Relaxed crystal structures

KNaAg2Te2 (C2/m), relaxed in r2SCAN+rVV10:
{"group": "C2/m", "cell": {"a": 18.658, "b": 4.58, "c": 9.4, "beta": 118.8}, "sites": [["K", "4i", 0.3504, 0, 0.9728], ["Na", "4i", 0.8216, 0, 0.5608], ["Ag", "4i", 0.4597, 0, 0.6018], ["Ag", "4i", 0.0854, 0, 0.627], ["Te", "4i", 0.9991, 0, 0.7979], ["Te", "4i", 0.6978, 0, 0.6916]]}

K4Ag18Te11 (Fm-3m), relaxed in r2SCAN+rVV10:
{"group": "Fm-3m", "cell": {"a": 18.68}, "sites": [["K", "24e", 0.2671, 0, 0], ["K", "4a", 0, 0, 0], ["K", "4b", 0.5, 0.5, 0.5], ["Ag", "96k", 0.1325, 0.1325, 0.2419], ["Ag", "48i", 0.5, 0.1937, 0.1937], ["Te", "48h", 0, 0.1571, 0.1571], ["Te", "32f", 0.3906, 0.3906, 0.3906], ["Te", "8c", 0.25, 0.25, 0.25]]}

KAg5Te3 (P42/mnm), relaxed in r2SCAN+rVV10:
{"group": "P4_2/mnm", "cell": {"a": 14.34, "c": 4.468}, "sites": [["K", "4f", 0.1067, 0.1067, 0], ["Ag", "8i", 0.0093, 0.3953, 0], ["Ag", "8i", 0.2113, 0.407, 0], ["Ag", "4g", 0.1784, 0.8216, 0], ["Te", "8i", 0.8131, 0.3871, 0], ["Te", "4f", 0.4062, 0.4062, 0]]}

KAg5Te2Se (P42/mnm), relaxed in r2SCAN+rVV10:
{"group": "P4_2/mnm", "cell": {"a": 14.078, "c": 4.407}, "sites": [["K", "4f", 0.0982, 0.0982, 0], ["Ag", "8i", 0.012, 0.3945, 0], ["Ag", "8i", 0.2181, 0.4134, 0], ["Ag", "4g", 0.1676, 0.8324, 0], ["Te", "8i", 0.8113, 0.3807, 0], ["Se", "4f", 0.4082, 0.4082, 0]]}

K2Ag4Te3 (C2/m), relaxed in r2SCAN+rVV10:
{"group": "C2/m", "cell": {"a": 18.668, "b": 4.657, "c": 12.292, "beta": 108.23}, "sites": [["K", "4i", 0.1597, 0, 0.3372], ["K", "4i", 0.313, 0, 0.1547], ["Ag", "4i", 0.0832, 0, 0.026], ["Ag", "4i", 0.0792, 0, 0.5782], ["Ag", "4i", 0.4858, 0, 0.876], ["Ag", "4i", 0.4979, 0, 0.6231], ["Te", "4i", 0.0362, 0, 0.782], ["Te", "4i", 0.3361, 0, 0.8795], ["Te", "4i", 0.3549, 0, 0.4593]]}

K2Ag3AuTe3 (C2/m), relaxed in r2SCAN+rVV10:
{"group": "C2/m", "cell": {"a": 18.597, "b": 4.628, "c": 12.331, "beta": 107.6}, "sites": [["K", "4i", 0.1599, 0, 0.3367], ["K", "4i", 0.3147, 0, 0.1545], ["Ag", "4i", 0.0848, 0, 0.0256], ["Au", "4i", 0.0961, 0, 0.6033], ["Ag", "4i", 0.4837, 0, 0.8765], ["Ag", "4i", 0.5003, 0, 0.6219], ["Te", "4i", 0.0335, 0, 0.7834], ["Te", "4i", 0.3336, 0, 0.8782], ["Te", "4i", 0.3566, 0, 0.4623]]}

K2Ag4Te2Se (C2/m), relaxed in r2SCAN+rVV10:
{"group": "C2/m", "cell": {"a": 18.614, "b": 4.571, "c": 12.02, "beta": 109}, "sites": [["K", "4i", 0.1683, 0, 0.3544], ["K", "4i", 0.3153, 0, 0.1613], ["Ag", "4i", 0.0841, 0, 0.0254], ["Ag", "4i", 0.0825, 0, 0.5725], ["Ag", "4i", 0.4825, 0, 0.8728], ["Ag", "4i", 0.4901, 0, 0.6173], ["Te", "4i", 0.0334, 0, 0.7749], ["Te", "4i", 0.3328, 0, 0.8743], ["Se", "4i", 0.3556, 0, 0.4552]]}

CsKAg4Te2Se (C2/m), relaxed in r2SCAN+rVV10:
{"group": "C2/m", "cell": {"a": 19.581, "b": 4.58, "c": 12.259, "beta": 110.35}, "sites": [["K", "4i", 0.1651, 0, 0.3569], ["Cs", "4i", 0.3069, 0, 0.1563], ["Ag", "4i", 0.0781, 0, 0.0128], ["Ag", "4i", 0.0808, 0, 0.5673], ["Ag", "4i", 0.4942, 0, 0.8768], ["Ag", "4i", 0.4882, 0, 0.6121], ["Te", "4i", 0.0316, 0, 0.7632], ["Te", "4i", 0.3519, 0, 0.8756], ["Se", "4i", 0.3558, 0, 0.4586]]}

RbKAg4Te3 (C2/m), relaxed in r2SCAN+rVV10:
{"group": "C2/m", "cell": {"a": 19.016, "b": 4.663, "c": 12.433, "beta": 108.88}, "sites": [["K", "4i", 0.1585, 0, 0.3374], ["Rb", "4i", 0.3097, 0, 0.1547], ["Ag", "4i", 0.0809, 0, 0.0184], ["Ag", "4i", 0.0793, 0, 0.5762], ["Ag", "4i", 0.4921, 0, 0.879], ["Ag", "4i", 0.4982, 0, 0.6197], ["Te", "4i", 0.0346, 0, 0.7757], ["Te", "4i", 0.3449, 0, 0.881], ["Te", "4i", 0.3551, 0, 0.4614]]}

CsKAg4Te2Se (C2/m), relaxed in r2SCAN+rVV10:
{"group": "C2/m", "cell": {"a": 18.492, "b": 4.613, "c": 12.759, "beta": 106.25}, "sites": [["Cs", "4i", 0.171, 0, 0.3319], ["K", "4i", 0.3078, 0, 0.1422], ["Ag", "4i", 0.0878, 0, 0.0324], ["Ag", "4i", 0.0696, 0, 0.5922], ["Ag", "4i", 0.4758, 0, 0.8787], ["Ag", "4i", 0.4982, 0, 0.6543], ["Te", "4i", 0.0389, 0, 0.8019], ["Se", "4i", 0.3356, 0, 0.895], ["Te", "4i", 0.3755, 0, 0.4671]]}

CsKAg4Te2Se (P4/nmm), relaxed in r2SCAN+rVV10:
{"group": "P4/nmm", "origin": 2, "cell": {"a": 4.718, "c": 22.72}, "sites": [["K", "2c", 0.25, 0.25, 0.9466], ["Cs", "2c", 0.25, 0.25, 0.5577], ["Ag", "4f", 0.75, 0.25, 0.1609], ["Ag", "4f", 0.75, 0.25, 0.3053], ["Se", "2c", 0.25, 0.25, 0.0927], ["Te", "2c", 0.25, 0.25, 0.7675], ["Te", "2c", 0.25, 0.25, 0.3786]]}
